Relaxed structures from a DFT study of randomly placed H atoms on C sites in TaC (Fm-3m); 5.8 per 100 lattice sites, or 12% of the C sites

They can include metastable forms, forms that only their symmetry keeps from distorting, and reference structures, such as a clean host or a free molecule. Many lattices were held, and may come from another functional. Learned potentials proposed many of the starting structures, and made any amorphous part.

A periodic cell (92 C, 12 H and 104 Ta atoms), relaxed in PBEsol with the lattice free:
208
Lattice="6.6475 -8.8661 6.6438 -11.0661 -6.6442 -0.0058 4.4253 -6.6518 -11.0697" pbc="T T T"
C -2.225 -13.306 -8.852
C -4.426 -11.085 -8.855
Ta -2.218 -11.101 -8.878
C -0.003 -11.083 -8.864
Ta 2.212 -11.098 -8.892
C -2.217 -8.869 -8.86
Ta -0.005 -8.92 -8.857
C 2.214 -8.863 -8.862
Ta 4.435 -8.881 -8.873
C 4.43 -6.657 -8.855
Ta 2.293 -6.63 -8.862
C -4.41 -15.52 -8.848
Ta -4.433 -13.282 -8.841
Ta -0.002 -13.292 -8.816
H -6.61 -11.053 -6.794
Ta 0.067 -15.527 -6.66
C 2.216 -15.523 -6.655
Ta -2.209 -13.262 -6.657
C 0.011 -13.304 -6.652
Ta 2.217 -13.303 -6.685
C 4.45 -13.293 -6.675
Ta 6.618 -13.305 -6.658
C 2.222 -11.079 -6.651
C 6.656 -11.083 -6.656
Ta 2.195 -8.847 -6.653
Ta -2.201 -17.763 -6.642
C 0.013 -17.733 -6.641
H -2.218 -15.701 -6.645
Ta -4.435 -15.512 -6.644
C -4.425 -13.299 -6.645
Ta -4.411 -11.087 -6.646
C -2.234 -11.097 -6.646
Ta 0.009 -11.087 -6.645
Ta 4.451 -11.083 -6.639
C -4.429 -8.865 -6.638
Ta -2.216 -8.864 -6.646
C 0 -8.875 -6.628
C 4.451 -8.857 -6.638
Ta 0.014 -6.655 -6.58
Ta 4.43 -6.695 -6.622
C 2.223 -6.648 -6.633
Ta 2.154 -4.444 -6.644
Ta 6.676 -15.523 -4.504
Ta -4.438 -13.295 -4.451
Ta 6.678 -11.09 -4.458
Ta -2.226 -6.654 -4.461
Ta 2.241 -6.646 -4.468
Ta 2.243 -19.937 -4.419
C -2.205 -17.737 -4.429
Ta -0.018 -17.688 -4.445
C 2.22 -17.733 -4.43
Ta 4.444 -17.734 -4.421
C 6.651 -17.739 -4.44
C -4.421 -15.514 -4.436
Ta -2.212 -15.52 -4.38
C 0.008 -15.534 -4.444
Ta 2.216 -15.529 -4.424
C 4.444 -15.522 -4.43
C 8.864 -15.519 -4.412
C -2.22 -13.301 -4.432
Ta 0.001 -13.324 -4.426
C 2.233 -13.301 -4.446
Ta 4.454 -13.303 -4.423
C 6.658 -13.308 -4.438
Ta 8.803 -13.307 -4.393
Ta -6.652 -11.079 -4.368
C -4.435 -11.079 -4.436
Ta -2.226 -11.084 -4.415
C -0.001 -11.091 -4.417
Ta 2.22 -11.071 -4.42
C 4.44 -11.081 -4.423
C -6.642 -8.858 -4.423
Ta -4.425 -8.866 -4.418
C -2.215 -8.871 -4.422
Ta -0.003 -8.854 -4.397
C 2.216 -8.862 -4.432
Ta 4.43 -8.841 -4.395
C 0.005 -6.655 -4.403
C -4.429 -6.644 -4.409
C 4.434 -6.642 -4.422
Ta 0.003 -4.441 -4.391
C 2.206 -4.438 -4.433
H 0.028 -19.963 -4.318
Ta 0.008 -19.942 -2.222
Ta -2.174 -17.768 -2.231
Ta 2.217 -17.756 -2.211
C 0.021 -17.733 -2.222
Ta -4.437 -15.529 -2.233
C -2.215 -15.513 -2.226
Ta 0.008 -15.524 -2.229
C 2.237 -15.509 -2.207
Ta 4.422 -15.51 -2.219
C -4.434 -13.294 -2.209
Ta -2.199 -13.274 -2.212
C 0.005 -13.31 -2.234
Ta 2.213 -13.276 -2.205
C 4.431 -13.296 -2.218
Ta 6.648 -13.256 -2.223
C 8.852 -13.311 -2.229
C -6.642 -11.073 -2.216
Ta -4.43 -11.052 -2.239
C -2.212 -11.06 -2.206
Ta 0.006 -11.086 -2.238
C 2.21 -11.069 -2.206
Ta 4.409 -11.087 -2.221
C 6.64 -11.095 -2.213
C -8.877 -8.883 -2.22
Ta -6.629 -8.858 -2.212
C -4.424 -8.855 -2.214
Ta -2.205 -8.906 -2.193
C -0.003 -8.86 -2.212
Ta 2.198 -8.915 -2.195
C 4.417 -8.871 -2.205
Ta 4.46 -6.655 -2.229
C -6.634 -6.646 -2.21
Ta -4.46 -6.647 -2.246
Ta -0.006 -6.645 -2.246
H 2.068 -6.618 -2.202
H -2.125 -6.53 -2.207
Ta -2.224 -4.496 -2.198
C -0.012 -4.428 -2.219
Ta 2.199 -4.439 -2.213
Ta 0.019 -2.211 -2.225
H 6.591 -15.501 -2.142
Ta 0.005 -8.818 -0.063
C -2.206 -17.734 -0.016
Ta 0.001 -17.694 0.001
C -4.438 -15.511 0.002
Ta -2.221 -15.511 -0.014
C 0.008 -15.513 -0.003
Ta 2.227 -15.509 0.02
C 4.442 -15.523 0.015
Ta -4.416 -13.302 0.021
C -2.219 -13.292 -0.003
Ta 0.002 -13.334 -0.023
C 2.225 -13.297 0.011
Ta 4.434 -13.317 0.004
C 6.653 -13.3 0.005
Ta -6.661 -11.079 -0.008
C -4.393 -11.051 0
Ta -2.2 -11.069 0.011
Ta 2.218 -11.072 0.006
C 4.408 -11.081 0.025
Ta 6.668 -11.083 0.029
H -0.002 -10.877 -0.002
Ta -8.853 -8.887 0.021
C -6.632 -8.866 0.001
Ta -4.401 -8.859 -0.012
C -2.202 -8.866 -0.007
C 2.201 -8.865 0.012
Ta 4.387 -8.847 -0.004
C -8.854 -6.657 0.002
H -4.237 -6.668 -0.017
Ta -2.185 -6.65 0.036
H -0.086 -6.726 -0.019
Ta 2.225 -6.652 0.026
Ta -6.697 -6.648 0.025
C 4.412 -6.643 0.022
C -6.651 -4.432 -0.006
Ta -4.41 -4.375 -0.025
C -2.214 -4.425 -0.009
Ta -0.014 -4.413 -0.039
C 2.206 -4.438 0.004
C -0.013 -2.216 -0.015
Ta -0.012 -0.026 -0.018
Ta -2.227 -2.207 0.061
Ta -2.206 -17.753 2.192
Ta -4.448 -15.508 2.242
C -2.221 -15.517 2.205
Ta 0.011 -15.51 2.222
C -4.425 -13.291 2.222
Ta -2.2 -13.28 2.197
C 0.009 -13.287 2.21
Ta 2.229 -13.27 2.231
C 4.435 -13.299 2.224
C -6.627 -11.068 2.204
Ta -4.415 -11.067 2.246
C -2.207 -11.068 2.213
Ta 0.011 -11.122 2.225
C 2.213 -11.072 2.215
Ta 4.416 -11.084 2.19
C 6.631 -11.084 2.226
Ta -6.62 -8.861 2.154
C -4.405 -8.862 2.203
Ta -2.237 -8.858 2.167
H -0.031 -8.854 2.163
Ta 2.261 -8.867 2.205
C 4.411 -8.867 2.216
C 2.21 -6.658 2.196
C -2.209 -6.643 2.18
Ta 0.009 -6.606 2.207
Ta 4.409 -6.644 2.201
Ta 2.236 -4.462 2.214
C 0.01 -4.445 2.203
C -4.415 -15.514 4.429
Ta -2.222 -15.492 4.425
Ta -4.401 -13.296 4.377
C -2.221 -13.298 4.416
Ta 0.021 -13.307 4.43
C 2.219 -13.296 4.425
Ta -2.216 -11.101 4.418
C 0.016 -11.081 4.401
Ta 2.171 -11.081 4.417
H 4.439 -10.937 4.417
C 2.221 -8.871 4.42
Ta 4.444 -8.83 4.447
H 4.459 -6.683 4.431
Ta 0.006 -8.855 4.477

A periodic cell (92 C, 12 H and 104 Ta atoms), relaxed in PBEsol with the lattice free:
208
Lattice="-11.0586 -0.0031 -6.6392 -4.428 8.8603 8.8639 4.4318 8.8603 -8.8619" pbc="T T T"
C -6.633 8.851 -13.295
Ta -4.401 8.866 -13.27
C -6.657 6.609 -11.066
Ta -4.418 6.631 -11.084
Ta -8.838 6.678 -11.067
C -4.425 8.848 -11.062
Ta -6.643 8.855 -11.077
Ta -2.201 8.854 -11.076
C 0.012 8.857 -11.063
C -6.648 11.073 -11.087
Ta -4.412 11.078 -11.06
C -6.647 4.424 -8.855
C -8.85 6.635 -8.856
Ta -6.676 6.615 -8.866
C -4.432 6.629 -8.854
Ta -8.84 8.836 -8.869
C -6.654 8.846 -8.852
C -2.213 8.848 -8.854
Ta -4.398 8.881 -8.861
Ta -0.013 8.878 -8.851
C 2.212 8.86 -8.86
Ta -6.634 11.078 -8.866
Ta -2.217 11.068 -8.903
Ta -8.86 13.286 -8.866
C -6.637 13.305 -8.859
Ta -8.808 4.424 -8.849
Ta -2.194 6.634 -8.847
C -8.862 11.068 -8.843
C -4.431 11.068 -8.842
Ta -8.86 2.213 -6.667
C -6.632 2.212 -6.656
C -8.833 4.43 -6.668
Ta -6.629 4.426 -6.659
C 2.209 6.637 -6.65
Ta -8.865 6.652 -6.674
Ta 0.013 6.661 -6.665
Ta -2.217 13.338 -6.657
Ta -11.056 4.42 -6.607
C -4.407 4.422 -6.641
Ta -2.238 4.425 -6.645
C -6.627 6.635 -6.644
Ta -4.391 6.641 -6.63
C -2.194 6.643 -6.639
Ta -2.21 8.802 -6.633
C -0.001 8.847 -6.627
Ta 2.204 8.824 -6.617
C -8.839 8.856 -6.643
Ta -6.635 8.854 -6.632
C -4.418 8.859 -6.642
C -11.067 11.076 -6.613
Ta -8.866 11.061 -6.634
C -6.612 11.081 -6.64
Ta -4.427 11.089 -6.63
Ta 0.015 11.089 -6.643
C 2.199 11.067 -6.649
C -8.836 13.284 -6.635
Ta -6.596 13.306 -6.64
C -4.413 13.29 -6.633
C -11.054 15.503 -6.635
Ta -8.831 15.505 -6.64
C -6.624 15.507 -6.637
H -2.215 11.095 -6.475
C -11.059 8.86 -4.453
Ta -0.011 8.935 -4.467
Ta -11.054 2.216 -4.439
C -8.851 2.21 -4.436
Ta -6.659 2.205 -4.434
C -4.392 2.191 -4.443
C -11.079 4.432 -4.442
Ta -8.846 4.421 -4.437
C -6.613 4.421 -4.428
Ta -4.371 4.429 -4.433
C -2.186 4.43 -4.436
Ta -0.03 4.425 -4.435
H 2.126 4.397 -4.443
H 0.015 6.456 -4.432
Ta -11.036 6.646 -4.449
C -8.833 6.646 -4.438
Ta -6.653 6.639 -4.41
C -4.397 6.648 -4.425
Ta -2.209 6.654 -4.417
C 2.196 8.841 -4.426
Ta -8.86 8.862 -4.408
C -6.617 8.855 -4.423
Ta -4.381 8.888 -4.424
C -2.196 8.87 -4.423
Ta -2.201 11.026 -4.394
Ta -11.072 11.085 -4.438
C -8.832 11.069 -4.419
Ta -6.61 11.072 -4.423
C -4.41 11.087 -4.42
C -0.007 11.071 -4.43
Ta 2.183 11.052 -4.414
Ta -4.429 13.237 -4.416
C -11.067 13.288 -4.421
Ta -8.86 13.275 -4.398
C -6.617 13.289 -4.421
H -2.225 13.277 -4.417
Ta 0.003 13.264 -4.433
Ta -11.093 15.479 -4.397
C -8.844 15.499 -4.43
Ta -6.651 15.507 -4.43
H -4.424 15.521 -4.413
H 0.003 4.504 -2.366
H -2.211 11.069 -2.327
C -6.619 2.212 -2.211
Ta -4.392 2.217 -2.191
C -2.196 2.207 -2.224
Ta 0.017 2.202 -2.21
Ta -11.031 4.422 -2.22
C -8.851 4.444 -2.207
Ta -6.665 4.428 -2.197
C -4.401 4.43 -2.212
Ta -2.196 4.438 -2.22
C -6.616 6.645 -2.198
Ta -4.398 6.638 -2.215
Ta 0.022 6.61 -2.196
C -11.07 6.671 -2.216
Ta -8.844 6.666 -2.216
C -2.195 6.656 -2.222
H -0.008 8.683 -2.208
Ta -2.228 8.814 -2.211
Ta -11.039 8.865 -2.199
C -8.835 8.866 -2.21
Ta -6.641 8.858 -2.21
C -4.401 8.853 -2.209
H -11.24 11.072 -2.21
Ta -8.808 11.065 -2.249
C -6.627 11.071 -2.203
Ta -4.442 11.087 -2.212
Ta 0.024 11.132 -2.212
Ta -11.005 13.29 -2.197
C -8.85 13.281 -2.201
Ta -6.644 13.297 -2.195
C -4.431 13.293 -2.207
Ta -2.212 13.347 -2.178
C -0.005 13.285 -2.206
C -6.64 15.504 -2.204
Ta -4.412 15.498 -2.188
C -2.208 15.504 -2.198
Ta -0.013 15.49 -2.234
Ta -4.437 13.273 -0.08
Ta 0.003 0.01 -0.011
C -4.419 2.211 0.003
Ta -2.198 2.23 -0.032
C 0 2.215 -0.026
Ta -8.841 4.397 0.029
C -6.631 4.439 0.025
Ta -4.422 4.414 0.02
C -2.219 4.439 -0.001
C -4.409 6.645 0.007
Ta -2.18 6.646 -0.036
C 0.005 6.645 -0.029
C -13.277 6.65 0.012
Ta -11.064 6.673 0.02
C -8.85 6.666 0.028
Ta -6.634 6.659 0.014
Ta -13.258 8.891 -0.017
C -11.06 8.871 0.006
Ta -8.85 8.859 -0.003
C -6.632 8.865 0.015
Ta -4.418 8.875 0
C -2.215 8.862 -0.001
Ta 0.004 8.877 -0.005
C -13.263 11.079 -0.003
Ta -11.11 11.078 0.03
H -8.841 11.068 0.004
Ta -6.585 11.08 0.027
C -4.426 11.076 0.032
Ta -8.854 13.306 0.002
C -6.641 13.295 0.008
C -2.221 13.291 0.007
Ta -0.001 13.278 0.003
C -4.419 15.501 0.006
Ta -2.214 15.502 0.024
Ta -2.215 11.069 0.058
C -4.436 4.433 2.223
Ta -2.241 4.44 2.204
Ta -8.847 6.633 2.21
C -6.643 6.644 2.22
Ta -4.442 6.639 2.229
C -2.212 6.654 2.207
C -13.264 8.861 2.216
Ta -11.046 8.853 2.212
C -8.847 8.859 2.215
Ta -6.656 8.866 2.236
C -4.421 8.878 2.217
Ta -2.196 8.88 2.206
Ta -8.821 11.068 2.246
C -6.625 11.068 2.231
Ta -4.424 11.057 2.215
C -2.218 11.078 2.201
Ta -2.174 13.293 2.192
H -4.413 13.302 2.411
C -2.235 4.433 4.423
Ta -6.594 6.677 4.432
C -4.435 6.67 4.429
Ta -2.228 6.67 4.44
Ta -4.418 8.845 4.441
C -11.059 8.86 4.431
Ta -8.854 8.87 4.434
C -6.633 8.851 4.427
C -2.204 8.89 4.411
Ta -6.623 11.074 4.442
Ta -2.237 11.064 4.414
H -4.335 11.218 4.42
Ta -6.64 8.853 6.621
C -4.421 8.875 6.652

A periodic cell (92 C, 12 H and 104 Ta atoms), relaxed in PBEsol with the lattice free:
208
Lattice="0.0008 -8.8694 8.8602 -4.429 8.8659 8.8563 -13.2873 -2.216 -2.2147" pbc="T T T"
Ta -13.274 -4.38 0.02
C -13.287 -2.21 0.009
Ta -11.091 -2.186 -0.01
C -8.868 -2.21 0.003
Ta -6.626 -2.182 -0.008
H -6.642 -0.092 0
Ta -8.908 -0.029 0.015
Ta -4.393 -0.015 0.043
C -2.234 -0.003 0.002
Ta -13.283 0.011 0.071
Ta -11.055 -4.466 2.187
Ta -6.65 -4.456 2.241
C -13.286 -4.429 2.227
C -8.855 -4.42 2.228
Ta -13.287 -2.214 2.22
C -11.066 -2.195 2.227
Ta -8.848 -2.21 2.203
C -6.639 -2.216 2.213
Ta -4.431 -2.214 2.202
C -2.207 -2.22 2.209
C -13.287 0.005 2.221
Ta -11.052 0.011 2.198
C -8.868 -0.003 2.221
Ta -6.68 0.013 2.229
C -4.429 -0.003 2.207
Ta -2.205 -0.013 2.212
C -15.483 2.219 2.222
H -11.083 2.209 2.229
C -6.664 2.212 2.221
Ta -4.438 2.207 2.21
Ta -13.285 -6.643 2.251
C -13.291 -6.652 4.426
Ta -11.083 -6.665 4.447
C -8.862 -6.648 4.425
Ta -13.294 -4.441 4.437
Ta -8.856 -4.415 4.444
C -6.642 -4.438 4.413
Ta -4.418 -4.442 4.435
C -2.213 -4.442 4.427
Ta -11.058 -2.2 4.446
C -8.856 -2.209 4.434
Ta -6.64 -2.213 4.376
C -4.432 -2.223 4.425
Ta -2.226 -2.221 4.426
Ta -13.297 0.014 4.442
C -11.079 -0.001 4.43
Ta -8.854 0.006 4.418
C -6.65 -0.003 4.408
Ta -4.441 0 4.426
C -2.22 -0.004 4.431
Ta -15.502 2.221 4.448
Ta -11.076 2.203 4.445
C -8.854 2.215 4.41
Ta -6.632 2.218 4.39
C -4.43 2.215 4.427
Ta -2.225 2.211 4.411
Ta -13.292 4.427 4.425
Ta -8.836 4.427 4.422
C -11.077 -4.43 4.453
C -13.287 -2.217 4.456
C -13.293 2.215 4.461
Ta -4.443 4.422 4.45
H -13.272 -8.888 6.6
C -8.85 -8.868 6.633
Ta -6.705 -8.86 6.639
C -11.075 -6.656 6.645
C -6.645 -6.657 6.634
C -2.214 -6.662 6.643
Ta -8.861 -6.636 6.648
Ta -4.433 -6.635 6.648
Ta -6.67 -4.521 6.644
C -4.439 -4.454 6.637
Ta -2.215 -4.459 6.632
C -13.288 -4.434 6.646
C -8.857 -4.434 6.631
C -15.498 -2.214 6.648
Ta -13.273 -2.225 6.637
Ta -4.409 -2.219 6.643
C -2.234 -2.223 6.649
H -6.608 -2.079 6.615
C -13.292 -0.006 6.639
C -8.857 0.004 6.624
Ta -6.642 -0.005 6.638
C -4.437 -0.01 6.626
H -6.623 2.068 6.599
Ta -13.284 2.219 6.645
C -11.062 2.216 6.629
Ta -8.92 2.225 6.641
C -2.227 2.213 6.649
C -13.283 4.435 6.638
Ta -11.084 4.438 6.605
C -8.863 4.441 6.628
Ta -6.648 4.499 6.646
Ta -4.427 6.646 6.639
Ta -10.99 -8.859 6.653
Ta -13.281 -6.578 6.651
Ta -11.062 -4.445 6.662
C -11.066 -2.216 6.65
Ta -8.933 -2.229 6.656
Ta -15.502 0.012 6.682
Ta -11.08 0.001 6.656
Ta -2.236 -0.004 6.653
C -15.508 2.218 6.653
Ta -4.392 2.205 6.66
Ta -15.482 4.424 6.679
C -4.429 4.43 6.655
Ta -13.27 6.638 6.659
Ta -8.886 6.605 6.657
C -11.068 -8.856 8.849
Ta -11.107 -6.689 8.808
Ta -6.591 -6.626 8.847
Ta -8.82 -4.409 8.848
Ta -4.439 -4.429 8.848
Ta -8.821 -0.01 8.837
Ta -4.432 0.011 8.822
C -8.865 2.199 8.844
Ta -8.801 4.435 8.834
Ta -4.441 4.43 8.796
H -8.893 -6.654 8.877
C -4.442 -6.653 8.863
Ta -2.297 -6.653 8.854
C -13.268 -6.648 8.855
Ta -13.303 -4.489 8.873
H -11.092 -4.465 8.87
C -6.656 -4.455 8.852
C -15.475 -4.445 8.858
C -2.222 -4.447 8.856
Ta -15.506 -2.224 8.864
Ta -11.022 -2.172 8.86
C -8.862 -2.228 8.858
Ta -6.646 -2.219 8.892
C -4.435 -2.22 8.856
Ta -2.214 -2.221 8.873
H -13.282 -2.072 8.861
C -15.504 -0.001 8.862
Ta -13.307 -0.003 8.86
C -11.063 -0.006 8.869
C -6.638 -0.006 8.852
H -13.387 2.117 8.877
Ta -11.025 2.149 8.862
Ta -15.494 2.221 8.861
Ta -6.649 2.214 8.91
C -4.435 2.22 8.865
C -6.653 4.434 8.861
C -15.49 4.459 8.864
Ta -13.332 4.482 8.861
H -11.105 4.587 8.851
C -8.86 6.644 8.864
Ta -6.664 6.645 8.852
C -4.431 6.646 8.868
Ta -4.448 8.807 8.862
Ta -15.482 0.023 11.046
C -2.212 -6.655 11.062
Ta -13.277 -6.634 11.07
Ta -8.834 -6.647 11.072
Ta -6.678 -4.457 11.06
Ta -15.458 -4.43 11.055
C -13.271 -4.44 11.089
Ta -11.067 -4.41 11.087
C -8.867 -4.446 11.08
C -4.418 -4.43 11.084
Ta -2.18 -4.439 11.073
Ta -8.881 -2.262 11.06
C -15.494 -2.212 11.076
Ta -13.271 -2.242 11.07
C -11.069 -2.231 11.08
C -6.629 -2.216 11.058
Ta -4.398 -2.216 11.064
C -13.287 -0.004 11.073
Ta -11.09 -0.009 11.072
C -8.852 -0.015 11.085
Ta -6.638 0.018 11.068
C -4.397 0.012 11.072
C -15.497 2.214 11.091
Ta -13.284 2.231 11.056
C -11.072 2.2 11.07
Ta -8.872 2.217 11.061
C -6.644 2.217 11.068
Ta -4.421 2.17 11.066
C -8.862 4.435 11.063
Ta -6.71 4.43 11.074
H -4.264 4.472 11.113
C -15.502 -4.428 13.292
C -11.069 -4.431 13.282
C -6.638 -4.435 13.278
Ta -15.513 -2.207 13.274
C -13.29 -2.224 13.263
Ta -11.052 -2.211 13.3
C -8.855 -2.227 13.281
Ta -6.653 -2.217 13.296
C -4.413 -2.222 13.286
C -15.502 -0.004 13.287
Ta -13.298 -0.007 13.265
C -11.072 -0.006 13.314
Ta -8.841 -0.005 13.278
C -6.637 -0.005 13.286
Ta -4.426 -0.001 13.306
Ta -11.055 2.202 13.282
C -8.855 2.209 13.279
Ta -6.651 2.208 13.293
C -4.427 2.217 13.286
Ta -4.429 2.218 15.45
C -15.503 -2.213 15.49
C -11.076 -2.214 15.497
C -6.652 -2.22 15.496
H -8.878 0.01 15.477
Ta -6.599 -0.005 15.504
C -4.439 -0.002 15.515
